Relaxed structures from a DFT study of Al in place of Hf at the 180° domain wall on (100) in polar orthorhombic (Pca21) HfO2

They can include metastable forms and reference structures, such as a clean host or a free molecule. Learned potentials proposed many of the starting structures, and made any amorphous part.

The defect with the wall at one place (AlHf63O128, charge -1), relaxed in r2SCAN+rVV10:
192
Lattice="5.0433 5.0175 0 -5.0433 5.0175 0 0.0001 -0.3324 41.897" pbc="T T T"
O -1.288 3.89 0.114
O 3.755 3.89 0.114
O -3.849 6.074 0.502
O 1.195 6.075 0.502
Hf -0.218 2.409 1.128
Hf -0.218 7.427 1.128
Hf -2.697 4.725 1.466
Hf 2.346 4.725 1.466
O -1.033 5.816 2.096
O 4.01 5.816 2.096
O 1.072 3.36 2.491
O 1.072 8.378 2.491
O -1.458 3.387 2.723
O -1.458 8.405 2.723
O -3.479 5.738 3.201
O 1.564 5.738 3.202
Hf -0.204 4.74 3.755
Hf -0.204 9.757 3.755
Hf 2.33 2.376 4.087
Hf 2.33 7.394 4.087
O -0.917 1.389 4.655
O -0.917 6.406 4.655
O 1.071 3.742 5.127
O 1.071 8.76 5.126
O -1.449 3.746 5.332
O 3.594 3.746 5.332
O -3.421 6.402 5.839
O 1.623 6.402 5.839
Hf -0.191 2.378 6.381
Hf -0.191 7.396 6.381
Hf -2.707 4.715 6.712
Hf 2.336 4.715 6.712
O -0.887 5.697 7.249
O 4.156 5.697 7.249
O 1.086 3.339 7.756
O 1.086 8.357 7.755
O -1.438 3.341 7.95
O -1.438 8.358 7.95
O -3.41 5.693 8.458
O 1.633 5.693 8.458
Hf -0.176 4.695 9.004
Hf -0.176 9.712 9.004
Hf 2.344 2.362 9.336
Hf 2.345 7.38 9.336
O -0.888 1.362 9.867
O -0.888 6.38 9.867
O 1.088 3.718 10.374
O 1.088 8.736 10.374
O -1.43 3.71 10.581
O 3.613 3.71 10.581
O -3.414 6.368 11.052
O 1.629 6.368 11.052
Hf -0.17 2.332 11.63
Hf -0.17 7.349 11.629
Hf -2.698 4.698 11.962
Hf 2.345 4.698 11.962
O -0.921 5.684 12.508
O 4.121 5.685 12.508
O 1.104 3.321 12.981
O 1.104 8.339 12.979
O -1.415 3.302 13.217
O -1.414 8.32 13.217
O -3.52 5.747 13.612
O 1.523 5.746 13.613
Hf -0.128 4.643 14.254
Hf -0.127 9.66 14.254
Hf 2.357 2.322 14.588
Hf 2.357 7.339 14.588
O -1.285 5.977 15.21
O 3.757 5.976 15.21
O -3.764 3.787 15.591
O 1.279 3.788 15.594
O -1.219 3.518 15.834
O -1.219 8.536 15.835
O 1.344 1.324 16.201
O 1.347 6.342 16.203
Hf -2.294 4.98 16.879
Hf 2.752 4.98 16.881
Hf 0.195 2.658 17.21
Hf 0.194 7.673 17.213
O -1.46 1.563 17.801
O -1.468 6.583 17.802
O -3.569 4.008 18.202
O 1.477 4.007 18.212
O -1.041 3.982 18.448
O 4.003 3.979 18.451
O 0.99 1.619 18.902
O 0.987 6.63 18.901
Hf -2.283 2.612 19.505
Hf 2.761 2.613 19.507
Hf -4.818 4.989 19.84
Hf 0.232 4.973 19.837
O -1.558 5.961 20.371
O 3.464 5.951 20.366
O -3.561 3.599 20.819
O 1.489 3.593 20.851
O -1.027 3.589 21.061
O -1.033 8.618 21.062
O 0.952 0.947 21.549
O 0.955 5.948 21.55
Hf -2.287 4.937 22.131
Hf 2.748 4.933 22.142
Hf 0.215 7.615 22.445
Hf 0.238 2.619 22.487
O -1.564 1.601 22.966
O -1.596 6.634 22.978
O -3.569 3.947 23.407
O 1.494 3.969 23.5
O 4.004 3.943 23.693
O -1.033 3.973 23.689
O 0.935 1.6 24.202
O 0.931 6.622 24.166
Hf -2.293 2.585 24.732
Hf 2.761 2.585 24.778
Hf -4.83 4.909 25.073
Hf 0.209 5.008 25.148
O -1.627 5.888 25.588
O 3.397 5.856 25.599
O -3.476 3.686 25.932
O 1.484 3.59 26.123
O -1.035 3.517 26.305
O -0.954 8.486 26.384
O 0.889 0.908 26.808
O 0.851 6.03 26.858
Hf -2.398 4.833 27.333
Hf 2.727 4.861 27.345
Hf 0.169 2.549 27.683
Al -0.024 7.414 27.812
O -1.605 1.515 28.222
O -1.66 6.542 28.201
O -3.707 3.783 28.605
O 1.401 3.903 28.735
O 3.914 3.842 28.904
O -1.155 3.885 28.916
O 0.873 1.501 29.429
O 0.756 6.559 29.418
Hf -2.449 2.489 29.875
Hf 2.675 2.49 29.927
Hf -4.916 4.819 30.219
Hf 0.128 4.845 30.263
O -1.693 5.818 30.831
O 3.326 5.808 30.787
O -3.659 3.478 31.309
O 1.39 3.46 31.336
O -1.141 3.451 31.513
O -1.126 8.474 31.515
O 0.814 0.781 32.039
O 0.837 5.813 32.041
Hf -2.396 4.819 32.53
Hf 2.659 4.825 32.525
Hf 0.136 2.489 32.861
Hf 0.135 7.507 32.874
O -1.685 1.49 33.427
O -1.679 6.506 33.43
O -3.644 3.836 33.944
O 1.402 3.844 33.947
O -1.126 3.844 34.134
O 3.919 3.845 34.133
O 0.843 1.489 34.65
O 0.84 6.508 34.654
Hf -2.376 2.464 35.155
Hf 2.665 2.466 35.154
Hf -4.889 4.802 35.489
Hf 0.154 4.799 35.488
O -1.663 5.798 36.056
O 3.382 5.797 36.055
O -3.63 3.436 36.559
O 1.413 3.434 36.562
O -1.107 3.435 36.764
O -1.107 8.454 36.764
O 0.876 0.769 37.244
O 0.877 5.787 37.243
Hf -2.367 4.806 37.78
Hf 2.677 4.806 37.781
Hf 0.169 2.444 38.114
Hf 0.169 7.461 38.113
O -1.599 1.44 38.696
O -1.599 6.457 38.696
O -3.619 3.791 39.168
O 1.424 3.791 39.169
O -1.106 3.821 39.399
O 3.937 3.821 39.4
O 0.995 1.367 39.804
O 0.995 6.385 39.804
Hf -2.38 2.451 40.403
Hf 2.664 2.452 40.404
Hf -4.859 4.769 40.74
Hf 0.184 4.769 40.741
O -1.232 1.102 41.397
O -1.232 6.119 41.398
O 1.251 3.29 41.778
O 1.251 8.307 41.777

The defect with the wall at one place (AlHf63O128, charge -1), relaxed in r2SCAN+rVV10:
192
Lattice="5.0433 5.0175 0 -5.0433 5.0175 0 0.0001 -0.3324 41.897" pbc="T T T"
O -1.251 3.867 0.122
O 3.792 3.866 0.124
O -3.808 6.064 0.486
O 1.234 6.064 0.486
Hf -0.166 2.411 1.164
Hf -0.167 7.428 1.165
Hf -2.651 4.737 1.494
Hf 2.392 4.738 1.495
O -0.989 5.824 2.093
O 4.057 5.823 2.092
O 1.116 3.382 2.495
O 1.116 8.401 2.496
O -1.409 3.408 2.732
O -1.41 8.428 2.734
O -3.435 5.775 3.192
O 1.61 5.776 3.191
Hf -0.162 4.773 3.79
Hf -0.162 9.794 3.788
Hf 2.374 2.409 4.12
Hf 2.375 7.429 4.122
O -0.867 1.437 4.655
O -0.863 6.457 4.651
O 1.122 3.797 5.128
O 1.119 8.815 5.13
O -1.407 3.8 5.339
O 3.639 3.792 5.341
O -3.375 6.457 5.842
O 1.663 6.456 5.839
Hf -0.141 2.451 6.421
Hf -0.14 7.471 6.409
Hf 2.395 4.78 6.747
Hf -2.66 4.785 6.752
O -0.846 5.779 7.247
O 4.22 5.764 7.249
O 1.141 3.415 7.761
O 1.126 8.438 7.76
O -1.39 3.422 7.948
O -1.385 8.457 7.974
O 1.688 5.783 8.447
O -3.33 5.772 8.491
Hf -0.129 4.808 9.018
Hf -0.13 9.799 9.062
Hf 2.449 2.449 9.405
Hf 2.368 7.469 9.353
O -0.875 1.463 9.853
O -0.756 6.522 9.866
O 1.154 3.845 10.363
O 1.128 8.82 10.376
O -1.402 3.866 10.546
O 3.706 3.748 10.673
O -3.439 6.493 11.059
O 1.661 6.502 11.081
Al 0.025 7.374 11.47
Hf -0.171 2.511 11.598
Hf -2.728 4.822 11.936
Hf 2.398 4.794 11.947
O -0.848 5.988 12.423
O -0.888 0.867 12.472
O 0.955 8.446 12.898
O 1.034 3.478 12.976
O -1.484 3.548 13.154
O 3.477 3.642 13.343
O -3.393 5.815 13.685
O 1.63 5.847 13.697
Hf -0.209 4.966 14.132
Hf 4.83 4.867 14.206
Hf 2.295 2.547 14.548
Hf 2.284 7.564 14.503
O -0.927 1.565 15.073
O -0.923 6.588 15.11
O -4.003 3.905 15.592
O 1.034 3.934 15.596
O -1.493 3.933 15.771
O 3.569 3.911 15.863
O 1.577 1.566 16.323
O 1.608 6.599 16.312
Hf -0.236 2.578 16.789
Hf -0.215 7.576 16.831
Hf -2.742 4.893 17.14
Hf 2.293 4.897 17.151
O -0.93 0.891 17.715
O -0.933 5.892 17.714
O 1.032 3.543 18.227
O 1.038 8.571 18.225
O -1.485 3.542 18.406
O 3.564 3.546 18.437
O -3.434 5.895 18.944
O 1.59 5.904 18.939
Hf -0.229 4.919 19.434
Hf 4.82 4.934 19.431
Hf -2.75 2.585 19.772
Hf 2.293 2.583 19.773
O -0.925 1.604 20.336
O -0.923 6.614 20.336
O -4.004 3.957 20.845
O 1.039 3.959 20.848
O -1.483 3.962 21.031
O 3.562 3.962 21.04
O 1.592 1.612 21.558
O 1.598 6.631 21.555
Hf -0.222 2.603 22.061
Hf -0.221 7.619 22.057
Hf -2.749 4.932 22.392
Hf 2.296 4.932 22.394
O -0.936 0.923 22.961
O -0.937 5.939 22.96
O 1.037 3.583 23.464
O 1.036 8.601 23.462
O -1.48 3.585 23.666
O 3.563 3.586 23.669
O -3.46 5.943 24.148
O 1.581 5.944 24.148
Hf -0.221 4.969 24.686
Hf 4.823 4.969 24.686
Hf -2.752 2.604 25.018
Hf 2.292 2.604 25.019
O -0.975 1.611 25.605
O -0.975 6.629 25.606
O -3.993 3.975 26.068
O 1.05 3.975 26.068
O -1.468 3.999 26.302
O 3.576 3.999 26.303
O 1.474 1.557 26.71
O 1.475 6.574 26.709
Hf -0.184 2.651 27.311
Hf -0.184 7.668 27.311
Hf -2.741 4.973 27.644
Hf 2.302 4.973 27.644
O -1.336 1.317 28.307
O -1.336 6.334 28.307
O 1.227 3.51 28.679
O 1.227 8.528 28.679
O -1.271 3.779 28.919
O 3.772 3.779 28.92
O -3.748 5.969 29.299
O 1.295 5.969 29.299
Hf -2.348 2.314 29.935
Hf -2.348 7.332 29.935
Hf 0.138 4.636 30.268
Hf 0.137 9.653 30.268
O -1.514 5.738 30.898
O 3.529 5.739 30.898
O 1.423 3.292 31.294
O 1.423 8.31 31.294
O -1.096 3.316 31.535
O -1.096 8.333 31.535
O -4.11 5.678 31.997
O 0.934 5.678 31.997
Hf -2.337 4.69 32.561
Hf 2.706 4.69 32.561
Hf 0.178 2.321 32.892
Hf 0.178 7.338 32.892
O -1.616 6.356 33.461
O 3.427 6.357 33.461
O -3.607 3.702 33.928
O 1.436 3.702 33.928
O -1.082 3.706 34.145
O 3.961 3.706 34.145
O 0.905 1.348 34.634
O 0.905 6.366 34.634
Hf -2.338 2.356 35.191
Hf -2.338 7.374 35.191
Hf -4.858 4.686 35.517
Hf 0.185 4.686 35.517
O -1.612 5.695 36.063
O 3.431 5.695 36.063
O -3.597 3.338 36.557
O 1.446 3.337 36.557
O -1.078 3.342 36.775
O -1.078 8.36 36.775
O 0.917 0.687 37.235
O 0.917 5.705 37.235
Hf -2.33 4.725 37.815
Hf 2.713 4.725 37.815
Hf 0.202 2.356 38.146
Hf 0.202 7.373 38.146
O -1.565 1.363 38.702
O -1.566 6.381 38.702
O -3.594 3.727 39.166
O 1.449 3.727 39.166
O -1.075 3.75 39.408
O 3.968 3.75 39.408
O 1.036 1.304 39.796
O 1.036 6.322 39.796
Hf -2.354 2.404 40.44
Hf 2.689 2.404 40.44
Hf -4.836 4.728 40.771
Hf 0.207 4.729 40.77
O -1.188 1.078 41.404
O -1.187 6.096 41.403
O 1.292 3.27 41.78
O 1.292 8.287 41.78

The defect with the wall at one place (AlHf63O128, charge -1), relaxed in r2SCAN+rVV10:
192
Lattice="5.0433 5.0175 0 -5.0433 5.0175 0 0.0001 -0.3324 41.897" pbc="T T T"
O -1.273 3.898 0.114
O 3.77 3.898 0.114
O -3.835 6.084 0.499
O 1.209 6.084 0.499
Hf -0.206 2.418 1.139
Hf -0.206 7.435 1.139
Hf -2.685 4.734 1.476
Hf 2.358 4.734 1.476
O -1.019 5.822 2.092
O 4.024 5.822 2.092
O 1.084 3.367 2.492
O 1.084 8.385 2.491
O -1.446 3.396 2.724
O -1.446 8.413 2.724
O -3.468 5.747 3.198
O 1.575 5.747 3.198
Hf -0.192 4.746 3.766
Hf -0.192 9.764 3.766
Hf 2.342 2.383 4.098
Hf 2.342 7.401 4.098
O -0.904 1.398 4.652
O -0.905 6.415 4.652
O 1.082 3.751 5.127
O 1.082 8.769 5.126
O -1.438 3.753 5.333
O 3.606 3.753 5.333
O -3.41 6.409 5.836
O 1.633 6.409 5.836
Hf -0.18 2.386 6.392
Hf -0.18 7.404 6.391
Hf -2.695 4.724 6.723
Hf 2.348 4.724 6.723
O -0.875 5.704 7.247
O 4.167 5.704 7.247
O 1.098 3.346 7.756
O 1.098 8.364 7.754
O -1.426 3.351 7.951
O -1.426 8.368 7.951
O -3.399 5.703 8.456
O 1.643 5.702 8.456
Hf -0.165 4.702 9.015
Hf -0.164 9.72 9.015
Hf 2.357 2.37 9.348
Hf 2.357 7.386 9.347
O -0.875 1.372 9.866
O -0.878 6.387 9.866
O 1.1 3.728 10.376
O 1.101 8.744 10.37
O -1.418 3.717 10.584
O 3.625 3.717 10.584
O 1.639 6.372 11.05
O -3.405 6.375 11.051
Hf -0.157 2.342 11.641
Hf -0.157 7.357 11.642
Hf -2.684 4.71 11.973
Hf 2.357 4.706 11.976
O -0.91 5.693 12.511
O 4.131 5.695 12.506
O 1.116 3.329 12.986
O 1.118 8.349 12.968
O -1.401 3.313 13.221
O -1.402 8.328 13.224
O -3.507 5.759 13.614
O 1.53 5.757 13.612
Hf -0.115 4.648 14.27
Hf -0.113 9.667 14.264
Hf 2.366 2.328 14.607
Hf 2.377 7.341 14.594
O -1.26 5.995 15.22
O 3.771 5.978 15.21
O -3.755 3.785 15.564
O 1.291 3.8 15.603
O -1.203 3.524 15.847
O -1.214 8.547 15.848
O 1.362 1.337 16.212
O 1.371 6.347 16.207
Hf -2.279 4.984 16.898
Hf 2.758 4.982 16.905
Hf 0.221 2.677 17.248
Hf 0.195 7.665 17.199
O -1.423 1.548 17.816
O -1.46 6.584 17.828
O -3.577 4 18.135
O 1.497 4.015 18.232
O -1.029 3.993 18.473
O 4.008 3.96 18.478
O 1.007 1.622 18.931
O 1.001 6.637 18.893
Hf -2.278 2.612 19.501
Hf 2.78 2.613 19.55
Hf -4.826 4.97 19.824
Hf 0.216 5.066 19.909
O -1.599 5.936 20.387
O 3.426 5.908 20.395
O -3.464 3.747 20.667
O 1.492 3.644 20.869
O -1.029 3.559 21.082
O -0.942 8.528 21.163
O 0.91 0.963 21.56
O 0.872 6.087 21.611
Hf -2.395 4.872 22.101
Hf 2.736 4.893 22.114
Hf 0.168 2.585 22.45
Al -0.016 7.453 22.581
O -1.592 1.544 23.001
O -1.646 6.574 22.977
O -3.711 3.809 23.357
O 1.399 3.936 23.495
O -1.158 3.921 23.688
O 3.911 3.88 23.68
O 0.883 1.529 24.193
O 0.764 6.588 24.185
Hf -2.449 2.522 24.644
Hf 2.678 2.523 24.696
Hf -4.918 4.857 24.988
Hf 0.128 4.879 25.032
O 3.328 5.844 25.56
O -1.689 5.854 25.603
O -3.659 3.515 26.074
O 1.389 3.496 26.103
O -1.142 3.484 26.281
O -1.127 8.509 26.284
O 0.813 0.817 26.81
O 0.835 5.848 26.813
Hf -2.396 4.854 27.298
Hf 2.659 4.859 27.295
Hf 0.133 2.526 27.63
Hf 0.133 7.544 27.642
O -1.691 1.53 28.193
O -1.685 6.546 28.196
O -3.645 3.872 28.716
O 1.401 3.88 28.719
O -1.126 3.884 28.896
O 3.92 3.884 28.895
O 0.832 1.528 29.428
O 0.828 6.547 29.431
Hf -2.377 2.499 29.919
Hf 2.664 2.501 29.919
Hf -4.895 4.838 30.26
Hf 0.148 4.835 30.259
O -1.685 5.82 30.81
O 3.361 5.819 30.81
O -3.635 3.466 31.335
O 1.408 3.465 31.337
O -1.112 3.46 31.51
O -1.112 8.478 31.51
O 0.844 0.79 32.044
O 0.845 5.807 32.044
Hf -2.37 4.826 32.54
Hf 2.673 4.825 32.541
Hf 0.157 2.493 32.881
Hf 0.156 7.51 32.88
O -1.666 1.498 33.427
O -1.666 6.516 33.427
O -3.623 3.849 33.951
O 1.42 3.849 33.952
O -1.105 3.85 34.132
O 3.938 3.85 34.132
O 0.859 1.497 34.652
O 0.859 6.514 34.652
Hf -2.358 2.473 35.166
Hf 2.686 2.473 35.166
Hf -4.871 4.807 35.5
Hf 0.172 4.807 35.5
O -1.646 5.802 36.053
O 3.397 5.802 36.053
O -3.613 3.44 36.563
O 1.431 3.44 36.563
O -1.09 3.443 36.763
O -1.09 8.461 36.763
O 0.893 0.777 37.242
O 0.893 5.795 37.242
Hf -2.35 4.812 37.792
Hf 2.693 4.812 37.791
Hf 0.185 2.449 38.125
Hf 0.185 7.467 38.125
O -1.585 1.449 38.693
O -1.585 6.466 38.693
O -3.604 3.8 39.17
O 1.439 3.8 39.17
O -1.091 3.828 39.399
O 3.952 3.828 39.399
O 1.011 1.374 39.801
O 1.011 6.392 39.801
Hf -2.366 2.461 40.413
Hf 2.678 2.461 40.413
Hf -4.845 4.777 40.751
Hf 0.198 4.777 40.751
O -1.217 1.111 41.394
O -1.217 6.129 41.394
O 1.266 3.298 41.778
O 1.266 8.315 41.778

The defect with the wall at one place (AlHf63O128, charge -1), relaxed in r2SCAN+rVV10:
192
Lattice="5.0433 5.0175 0 -5.0433 5.0175 0 0.0001 -0.3324 41.897" pbc="T T T"
O -1.276 3.893 0.117
O 3.767 3.893 0.117
O -3.838 6.087 0.489
O 1.205 6.087 0.489
Hf -0.191 2.437 1.142
Hf -0.191 7.454 1.142
Hf -2.675 4.762 1.473
Hf 2.368 4.762 1.473
O -1.017 5.856 2.094
O 4.026 5.856 2.094
O 1.088 3.415 2.493
O 1.088 8.432 2.492
O -1.436 3.438 2.729
O -1.436 8.455 2.729
O -3.46 5.804 3.194
O 1.583 5.804 3.194
Hf -0.19 4.81 3.767
Hf 4.853 4.81 3.767
Hf 2.344 2.445 4.1
Hf 2.344 7.462 4.099
O -0.895 1.471 4.654
O -0.895 6.489 4.654
O 1.09 3.831 5.128
O 1.09 8.848 5.128
O -1.436 3.834 5.334
O 3.607 3.834 5.334
O -3.408 6.496 5.841
O 1.635 6.496 5.841
Hf -0.173 2.487 6.393
Hf -0.173 7.505 6.393
Hf -2.687 4.817 6.727
Hf 2.356 4.817 6.727
O -0.871 5.809 7.246
O 4.172 5.809 7.246
O 1.098 3.46 7.763
O 1.098 8.478 7.762
O -1.422 3.463 7.95
O -1.422 8.48 7.951
O -3.383 5.821 8.465
O 1.66 5.82 8.465
Hf -0.165 4.839 9.015
Hf 4.879 4.839 9.014
Hf 2.36 2.497 9.353
Hf 2.36 7.514 9.353
O -0.856 1.523 9.861
O -0.857 6.54 9.861
O -3.935 3.881 10.379
O 1.108 3.882 10.382
O -1.416 3.875 10.57
O 3.627 3.875 10.571
O -3.386 6.545 11.08
O 1.658 6.543 11.079
Hf -0.153 2.529 11.642
Hf -0.152 7.547 11.642
Hf -2.675 4.859 11.975
Hf 2.368 4.858 11.975
O -0.865 0.842 12.484
O -0.863 5.859 12.487
O 1.11 3.501 13
O 1.112 8.52 12.993
O -1.406 3.515 13.206
O 3.637 3.515 13.209
O -3.394 5.877 13.671
O 1.65 5.874 13.672
Hf -0.148 4.891 14.271
Hf 4.896 4.895 14.27
Hf 2.364 2.526 14.602
Hf 2.371 7.541 14.602
O -0.897 1.541 15.135
O -0.909 6.552 15.134
O -3.917 3.904 15.588
O 1.124 3.906 15.609
O -1.393 3.921 15.849
O 3.648 3.922 15.852
O 1.545 1.485 16.236
O 1.535 6.489 16.226
Hf -0.099 2.595 16.915
Hf -0.106 7.601 16.89
Hf -2.66 4.919 17.227
Hf 2.373 4.908 17.23
O -1.266 1.251 17.838
O -1.267 6.284 17.863
O 1.294 3.464 18.235
O 1.284 8.478 18.168
O -1.199 3.728 18.468
O 3.83 3.709 18.485
O -3.698 5.933 18.82
O 1.348 5.941 18.807
Hf -2.288 2.273 19.507
Hf -2.293 7.281 19.541
Hf 0.191 9.596 19.832
Hf 0.186 4.683 19.888
O 3.539 5.643 20.449
O -1.521 5.654 20.43
O -3.445 3.411 20.684
O 1.514 3.33 20.85
O -1.009 3.254 21.079
O -0.922 8.212 21.168
O -4.08 5.703 21.507
O 0.916 5.79 21.561
Hf -2.373 4.594 22.096
Hf 2.739 4.621 22.104
Hf 0.179 2.27 22.443
Al 0.011 7.144 22.547
O -1.621 6.296 22.988
O 3.462 6.283 23.014
O -3.712 3.55 23.351
O 1.39 3.657 23.471
O -1.153 3.651 23.682
O -1.144 8.656 23.682
O 0.905 1.258 24.177
O 0.791 6.319 24.151
Hf -2.448 2.28 24.64
Hf -2.362 7.3 24.686
Hf 0.126 4.63 25.019
Hf 0.121 9.622 24.983
O -1.671 5.626 25.601
O 3.345 5.621 25.566
O 1.394 3.272 26.09
O 1.387 8.304 26.068
O -1.141 3.263 26.28
O -1.127 8.284 26.282
O 0.818 0.603 26.802
O 0.838 5.635 26.797
Hf -2.391 4.648 27.294
Hf 2.662 4.654 27.289
Hf 0.136 2.312 27.624
Hf 0.137 7.329 27.638
O -1.687 6.346 28.195
O 3.351 6.347 28.194
O -3.649 3.68 28.709
O 1.396 3.688 28.71
O -1.125 3.693 28.892
O 3.921 3.693 28.89
O 0.836 1.343 29.423
O 0.834 6.361 29.426
Hf -2.38 2.328 29.915
Hf -2.383 7.347 29.914
Hf -4.9 4.661 30.255
Hf 0.144 4.657 30.254
O -1.679 5.657 30.807
O 3.366 5.656 30.807
O 1.409 3.309 31.333
O 1.409 8.328 31.331
O -1.116 3.304 31.51
O -1.116 8.323 31.509
O 0.84 0.642 32.039
O 0.841 5.659 32.039
Hf -2.37 4.689 32.538
Hf 2.673 4.689 32.539
Hf 0.156 2.35 32.879
Hf 0.156 7.367 32.877
O -1.673 6.386 33.427
O 3.37 6.386 33.426
O -3.63 3.726 33.946
O 1.413 3.726 33.947
O -1.106 3.728 34.13
O 3.937 3.728 34.13
O 0.86 6.398 34.65
O 0.86 1.381 34.65
Hf -2.365 2.37 35.163
Hf -2.365 7.388 35.164
Hf -4.878 4.7 35.499
Hf 0.165 4.7 35.499
O -1.645 5.708 36.052
O 3.398 5.708 36.052
O -3.615 3.352 36.561
O 1.428 3.352 36.561
O -1.098 3.356 36.765
O -1.098 8.374 36.765
O 0.885 0.697 37.241
O 0.886 5.715 37.241
Hf -2.353 4.742 37.791
Hf 2.691 4.743 37.791
Hf 0.182 2.377 38.124
Hf 0.182 7.395 38.124
O -1.592 1.383 38.7
O -1.592 6.401 38.7
O -3.616 3.75 39.165
O 1.428 3.75 39.165
O -1.096 3.772 39.401
O 3.947 3.772 39.401
O 1.008 1.332 39.8
O 1.008 6.35 39.8
Hf -2.377 2.425 40.417
Hf 2.667 2.425 40.417
Hf -4.86 4.75 40.748
Hf 0.183 4.75 40.748
O -1.214 1.1 41.405
O -1.214 6.118 41.405
O 1.268 3.294 41.776
O 1.268 8.312 41.776

The defect with the wall at one place (AlHf63O128, charge -1), relaxed in r2SCAN+rVV10:
192
Lattice="5.0433 5.0175 0 -5.0433 5.0175 0 0.0001 -0.3324 41.897" pbc="T T T"
O -1.275 3.896 0.115
O 3.768 3.896 0.115
O -3.838 6.081 0.502
O 1.206 6.081 0.502
Hf -0.211 2.415 1.14
Hf -0.211 7.432 1.14
Hf -2.691 4.729 1.479
Hf 2.352 4.729 1.479
O -1.026 5.82 2.092
O 4.017 5.82 2.092
O 1.075 3.365 2.495
O 1.075 8.383 2.495
O -1.455 3.392 2.725
O -1.455 8.41 2.725
O -3.475 5.744 3.202
O 1.568 5.744 3.202
Hf -0.204 4.746 3.768
Hf -0.204 9.763 3.768
Hf 2.329 2.383 4.102
Hf 2.329 7.4 4.102
O -0.915 1.399 4.653
O -0.915 6.416 4.653
O 1.067 3.751 5.132
O 1.067 8.768 5.132
O -1.454 3.754 5.333
O 3.589 3.754 5.333
O -3.422 6.411 5.842
O 1.621 6.411 5.842
Hf -0.197 2.387 6.394
Hf -0.197 7.405 6.394
Hf -2.713 4.721 6.728
Hf 2.33 4.721 6.728
O -0.888 5.7 7.245
O 4.155 5.7 7.245
O 1.076 3.346 7.764
O 1.076 8.364 7.764
O -1.45 3.347 7.947
O -1.449 8.365 7.947
O -3.41 5.698 8.468
O 1.634 5.698 8.468
Hf -0.188 4.704 9.015
Hf -0.188 9.722 9.015
Hf 2.336 2.371 9.354
Hf 2.336 7.388 9.354
O -0.882 1.386 9.856
O -0.882 6.404 9.855
O 1.077 3.736 10.386
O 1.077 8.753 10.386
O -1.443 3.729 10.565
O 3.6 3.73 10.566
O -3.402 6.393 11.083
O 1.642 6.394 11.085
Hf -0.186 2.359 11.637
Hf -0.186 7.376 11.639
Hf -2.705 4.697 11.977
Hf 2.337 4.698 11.978
O -0.878 5.673 12.475
O 4.163 5.676 12.476
O 1.083 3.316 13.001
O 1.084 8.332 13
O -1.44 3.324 13.19
O -1.439 8.344 13.189
O -3.413 5.674 13.69
O 1.634 5.672 13.698
Hf -0.179 4.67 14.27
Hf -0.178 9.692 14.265
Hf 2.338 2.344 14.597
Hf 2.342 7.36 14.599
O -0.896 1.34 15.11
O -0.893 6.361 15.1
O 1.082 3.701 15.615
O 1.082 8.717 15.611
O -1.436 3.684 15.832
O 3.604 3.686 15.833
O -3.427 6.339 16.269
O 1.61 6.345 16.289
Hf -0.172 2.3 16.909
Hf -0.181 7.329 16.89
Hf -2.711 4.68 17.225
Hf 2.338 4.693 17.227
O -0.948 5.67 17.753
O 4.089 5.668 17.759
O 1.094 3.327 18.216
O 1.078 8.335 18.203
O -1.434 3.277 18.473
O -1.424 8.306 18.484
O -3.581 5.812 18.795
O 1.466 5.753 18.852
Hf -0.136 4.605 19.501
Hf -0.106 9.628 19.537
Hf 2.389 2.282 19.838
Hf 2.302 7.312 19.882
O -1.361 5.871 20.427
O 3.673 5.885 20.472
O -3.601 3.928 20.668
O 1.34 3.798 20.834
O -1.173 3.437 21.096
O -1.056 8.446 21.164
O 1.317 1.32 21.435
O 1.269 6.471 21.541
Hf -2.354 4.891 22.094
Hf 2.75 4.902 22.095
Hf 0.171 2.601 22.44
Al 0.083 7.499 22.579
O -1.443 6.495 23.022
O -1.442 1.453 23.074
O -3.678 3.83 23.341
O 1.426 3.934 23.459
O -1.123 3.896 23.695
O 3.952 3.858 23.671
O 0.997 1.489 24.125
O 0.889 6.56 24.166
Hf -2.388 2.51 24.653
Hf -2.306 7.521 24.67
Hf -4.881 4.867 24.969
Hf 0.168 4.89 25.017
O -1.621 5.863 25.618
O 3.401 5.856 25.588
O -3.618 3.519 26.052
O 1.431 3.496 26.07
O -1.1 3.486 26.283
O -1.084 8.506 26.276
O 0.87 0.828 26.783
O 0.887 5.849 26.801
Hf -2.358 4.849 27.294
Hf 2.698 4.848 27.29
Hf 0.17 2.519 27.619
Hf 0.168 7.536 27.631
O -1.646 1.517 28.196
O -1.643 6.537 28.197
O -3.614 3.864 28.701
O 1.432 3.869 28.706
O -1.095 3.877 28.893
O 3.951 3.876 28.891
O 0.87 1.516 29.416
O 0.865 6.537 29.423
Hf -2.346 2.492 29.913
Hf 2.695 2.494 29.914
Hf -4.867 4.833 30.254
Hf 0.176 4.83 30.252
O -1.653 5.815 30.808
O 3.392 5.814 30.808
O -3.609 3.462 31.326
O 1.433 3.46 31.328
O -1.086 3.455 31.507
O -1.086 8.473 31.506
O 0.871 0.787 32.038
O 0.872 5.804 32.038
Hf -2.346 4.82 32.536
Hf 2.697 4.82 32.537
Hf 0.178 2.487 32.877
Hf 0.179 7.504 32.876
O -1.644 1.493 33.425
O -1.644 6.51 33.425
O -3.603 3.843 33.945
O 1.44 3.844 33.946
O -1.086 3.845 34.129
O 3.958 3.845 34.129
O 0.878 1.491 34.649
O 0.878 6.509 34.649
Hf -2.341 2.469 35.163
Hf 2.703 2.469 35.163
Hf -4.856 4.803 35.497
Hf 0.188 4.804 35.497
O -1.631 5.798 36.051
O 3.412 5.798 36.051
O -3.599 3.436 36.559
O 1.445 3.436 36.56
O -1.077 3.44 36.761
O -1.076 8.457 36.761
O 0.905 0.774 37.241
O 0.905 5.791 37.241
Hf -2.339 4.808 37.789
Hf 2.704 4.808 37.789
Hf 0.194 2.445 38.123
Hf 0.194 7.463 38.123
O -1.578 1.447 38.691
O -1.578 6.464 38.691
O -3.598 3.798 39.168
O 1.446 3.798 39.168
O -1.085 3.825 39.398
O 3.958 3.825 39.398
O 1.016 1.371 39.801
O 1.016 6.389 39.801
Hf -2.362 2.461 40.412
Hf 2.681 2.461 40.412
Hf -4.842 4.776 40.751
Hf 0.201 4.776 40.751
O -1.216 1.109 41.392
O -1.216 6.127 41.392
O 1.265 3.294 41.778
O 1.265 8.312 41.778
